Relaxed structures from a DFT study of perovskite SrHfO3 with 2 La for Sr and 1 Sr vacancy in 8 formula units; lowest arrangement found, stress-free

They can include metastable forms, forms that only their symmetry keeps from distorting, and reference structures, such as a clean host or a free molecule. Many lattices were held, and may come from another functional. Learned potentials proposed many of the starting structures, and made any amorphous part.

A crystal, started in the perovskite structure (Hf8La2Sr5O24), loosely relaxed in PBEsol with the lattice free:
{"group": "Pm", "cell": {"a": 8.107, "b": 8.123, "c": 8.139, "beta": 90.46}, "sites": [["Hf", "2c", 0.2481, 0.2464, 0.2499], ["Hf", "2c", 0.2533, 0.2467, 0.7508], ["Hf", "2c", 0.743, 0.2469, 0.752], ["Hf", "2c", 0.7455, 0.2476, 0.2457], ["La", "1b", 0.9823, 0.5, 0.5201], ["La", "1b", 0.9878, 0.5, 0.0088], ["O", "1a", 0.1977, 0, 0.7224], ["O", "1a", 0.268, 0, 0.3052], ["O", "1a", 0.7168, 0, 0.2479], ["O", "1a", 0.7979, 0, 0.7683], ["O", "1b", 0.2049, 0.5, 0.2164], ["O", "1b", 0.2935, 0.5, 0.7725], ["O", "1b", 0.7257, 0.5, 0.7028], ["O", "1b", 0.8092, 0.5, 0.2748], ["O", "2c", 0.2027, 0.2922, 0.4994], ["O", "2c", 0.2631, 0.2355, 0.9992], ["O", "2c", 0.4974, 0.2949, 0.2808], ["O", "2c", 0.4986, 0.2237, 0.6959], ["O", "2c", 0.7314, 0.3057, 0.9975], ["O", "2c", 0.7914, 0.2334, 0.4981], ["O", "2c", 0.997, 0.2127, 0.2091], ["O", "2c", 0.9983, 0.3042, 0.7778], ["Sr", "1a", 0.0199, 0, 0.9877], ["Sr", "1a", 0.515, 0, 0.4865], ["Sr", "1a", 0.9983, 0, 0.4837], ["Sr", "1b", 0.4813, 0.5, 0.5147], ["Sr", "1b", 0.4822, 0.5, 0.018]]}

A crystal, started in the perovskite structure (Hf8La2Sr5O24), loosely relaxed in PBEsol with the lattice free:
{"group": "Pm", "cell": {"a": 8.104, "b": 8.12, "c": 8.15, "beta": 90.41}, "sites": [["Hf", "2c", 0.251, 0.2465, 0.2511], ["Hf", "2c", 0.2531, 0.2458, 0.7534], ["Hf", "2c", 0.7474, 0.2467, 0.7526], ["Hf", "2c", 0.7485, 0.248, 0.2477], ["La", "1b", 0.4793, 0.5, 0.5198], ["La", "1b", 0.9882, 0.5, 0.0131], ["O", "1a", 0.1986, 0, 0.7222], ["O", "1a", 0.2725, 0, 0.3054], ["O", "1a", 0.716, 0, 0.242], ["O", "1a", 0.7982, 0, 0.7719], ["O", "1b", 0.2106, 0.5, 0.2132], ["O", "1b", 0.3034, 0.5, 0.7708], ["O", "1b", 0.7126, 0.5, 0.7028], ["O", "1b", 0.8056, 0.5, 0.2698], ["O", "2c", 0.0005, 0.2122, 0.215], ["O", "2c", 0.0008, 0.3021, 0.7826], ["O", "2c", 0.2224, 0.2959, 0.5009], ["O", "2c", 0.2689, 0.2346, 0.0009], ["O", "2c", 0.5005, 0.3016, 0.2871], ["O", "2c", 0.5007, 0.2264, 0.6975], ["O", "2c", 0.7349, 0.3038, 0.9986], ["O", "2c", 0.7866, 0.2262, 0.4992], ["Sr", "1a", 0.0182, 0, 0.9908], ["Sr", "1a", 0.5192, 0, 0.4897], ["Sr", "1a", 0.9989, 0, 0.4837], ["Sr", "1b", 0.488, 0.5, 0.0181], ["Sr", "1b", 0.987, 0.5, 0.5176]]}

A crystal, started in the perovskite structure (Hf8La2Sr5O24), loosely relaxed in PBEsol with the lattice free:
{"group": "Pm", "cell": {"a": 8.109, "b": 8.107, "c": 8.155, "beta": 90.33}, "sites": [["Hf", "2c", 0.2484, 0.2473, 0.2546], ["Hf", "2c", 0.2504, 0.2476, 0.7555], ["Hf", "2c", 0.7549, 0.2495, 0.7596], ["Hf", "2c", 0.7558, 0.248, 0.2541], ["La", "1a", 0.5022, 0, 0.5266], ["La", "1b", 0.5117, 0.5, 0.0014], ["O", "1a", 0.2328, 0, 0.6975], ["O", "1a", 0.3104, 0, 0.2898], ["O", "1a", 0.6978, 0, 0.2419], ["O", "1a", 0.7837, 0, 0.7574], ["O", "1b", 0.208, 0.5, 0.2307], ["O", "1b", 0.2946, 0.5, 0.792], ["O", "1b", 0.6938, 0.5, 0.7374], ["O", "1b", 0.7808, 0.5, 0.2988], ["O", "2c", 0.0018, 0.2221, 0.3048], ["O", "2c", 0.0021, 0.2956, 0.723], ["O", "2c", 0.2397, 0.2312, 0.0052], ["O", "2c", 0.2937, 0.2821, 0.5051], ["O", "2c", 0.502, 0.2998, 0.2214], ["O", "2c", 0.5024, 0.2014, 0.7834], ["O", "2c", 0.708, 0.2216, 0.5066], ["O", "2c", 0.7659, 0.3011, 0.007], ["Sr", "1a", 0.4831, 0, 0.0178], ["Sr", "1a", 0.9855, 0, 0.5167], ["Sr", "1b", 0.0136, 0.5, 0.9904], ["Sr", "1b", 0.0206, 0.5, 0.4884], ["Sr", "1b", 0.5147, 0.5, 0.4877]]}

A crystal, started in the perovskite structure (Hf8La2Sr5O24), relaxed in PBEsol with the lattice free:
{"group": "Pm", "cell": {"a": 8.106, "b": 8.104, "c": 8.159, "beta": 90.43}, "sites": [["Hf", "2c", 0.2504, 0.2477, 0.7498], ["Hf", "2c", 0.2538, 0.2475, 0.2525], ["Hf", "2c", 0.7454, 0.2478, 0.2546], ["Hf", "2c", 0.747, 0.2492, 0.7451], ["La", "1a", 0.998, 0, 0.981], ["La", "1b", 0.985, 0.5, 0.0231], ["O", "1a", 0.1956, 0, 0.2141], ["O", "1a", 0.2671, 0, 0.8149], ["O", "1a", 0.72, 0, 0.7531], ["O", "1a", 0.8023, 0, 0.2647], ["O", "1b", 0.2158, 0.5, 0.7218], ["O", "1b", 0.2957, 0.5, 0.2737], ["O", "1b", 0.7273, 0.5, 0.1995], ["O", "1b", 0.8045, 0.5, 0.7845], ["O", "2c", 0.2026, 0.2893, 0.0008], ["O", "2c", 0.2621, 0.2281, 0.5006], ["O", "2c", 0.4996, 0.2905, 0.7847], ["O", "2c", 0.5001, 0.2243, 0.197], ["O", "2c", 0.7295, 0.2991, 0.4992], ["O", "2c", 0.7968, 0.2247, 0.9996], ["O", "2c", 0.999, 0.2002, 0.724], ["O", "2c", 0.9999, 0.2984, 0.2716], ["Sr", "1a", 0.0199, 0, 0.4887], ["Sr", "1a", 0.517, 0, 0.9883], ["Sr", "1b", 0.4817, 0.5, 0.0143], ["Sr", "1b", 0.4846, 0.5, 0.5188], ["Sr", "1b", 0.9922, 0.5, 0.5062]]}

A crystal, started in the perovskite structure (Hf8La2Sr5O24), relaxed in r2SCAN+rVV10 with the lattice free:
{"group": "Pm", "cell": {"a": 8.115, "b": 8.113, "c": 8.168, "beta": 90.3}, "sites": [["Hf", "2c", 0.2511, 0.2475, 0.7495], ["Hf", "2c", 0.2541, 0.2473, 0.253], ["Hf", "2c", 0.7452, 0.2477, 0.2548], ["Hf", "2c", 0.7465, 0.2488, 0.7446], ["La", "1a", 0.9986, 0, 0.9834], ["La", "1b", 0.9872, 0.5, 0.0203], ["O", "1a", 0.1978, 0, 0.2152], ["O", "1a", 0.2668, 0, 0.812], ["O", "1a", 0.7205, 0, 0.7487], ["O", "1a", 0.8008, 0, 0.265], ["O", "1b", 0.2154, 0.5, 0.7249], ["O", "1b", 0.2928, 0.5, 0.2728], ["O", "1b", 0.7279, 0.5, 0.2014], ["O", "1b", 0.8013, 0.5, 0.7845], ["O", "2c", 0.2048, 0.2869, 0.001], ["O", "2c", 0.2623, 0.2296, 0.5008], ["O", "2c", 0.4995, 0.2899, 0.7841], ["O", "2c", 0.5001, 0.2251, 0.1992], ["O", "2c", 0.7305, 0.2983, 0.4992], ["O", "2c", 0.7935, 0.2235, 0.9994], ["O", "2c", 0.9991, 0.2035, 0.7252], ["O", "2c", 0.9998, 0.2955, 0.2706], ["Sr", "1a", 0.0173, 0, 0.4902], ["Sr", "1a", 0.5167, 0, 0.9889], ["Sr", "1b", 0.4837, 0.5, 0.0132], ["Sr", "1b", 0.4857, 0.5, 0.5167], ["Sr", "1b", 0.9937, 0.5, 0.5059]]}

A crystal, started in the perovskite structure (Hf8La2Sr5O24), relaxed in LDA with the lattice free:
{"group": "Pm", "cell": {"a": 8.038, "b": 8.04, "c": 8.098, "beta": 90.45}, "sites": [["Hf", "2c", 0.253, 0.2495, 0.2552], ["Hf", "2c", 0.2548, 0.248, 0.7455], ["Hf", "2c", 0.7459, 0.2474, 0.7474], ["Hf", "2c", 0.7497, 0.2474, 0.2496], ["La", "1a", 0.0021, 0, 0.0188], ["La", "1b", 0.0151, 0.5, 0.977], ["O", "1a", 0.196, 0, 0.7368], ["O", "1a", 0.2807, 0, 0.2455], ["O", "1a", 0.7321, 0, 0.1836], ["O", "1a", 0.8053, 0, 0.7849], ["O", "1b", 0.1937, 0.5, 0.2168], ["O", "1b", 0.2734, 0.5, 0.8015], ["O", "1b", 0.7029, 0.5, 0.7265], ["O", "1b", 0.7861, 0.5, 0.2767], ["O", "2c", 0.0001, 0.2992, 0.7272], ["O", "2c", 0.0011, 0.1987, 0.2774], ["O", "2c", 0.2022, 0.2259, 0.0006], ["O", "2c", 0.2716, 0.3009, 0.501], ["O", "2c", 0.4999, 0.2239, 0.8054], ["O", "2c", 0.5004, 0.2921, 0.2146], ["O", "2c", 0.7371, 0.2287, 0.499], ["O", "2c", 0.7985, 0.2886, 0.9989], ["Sr", "1a", 0.4819, 0, 0.0121], ["Sr", "1a", 0.9791, 0, 0.5123], ["Sr", "1b", 0.0083, 0.5, 0.493], ["Sr", "1b", 0.5165, 0.5, 0.4798], ["Sr", "1b", 0.5189, 0.5, 0.9852]]}
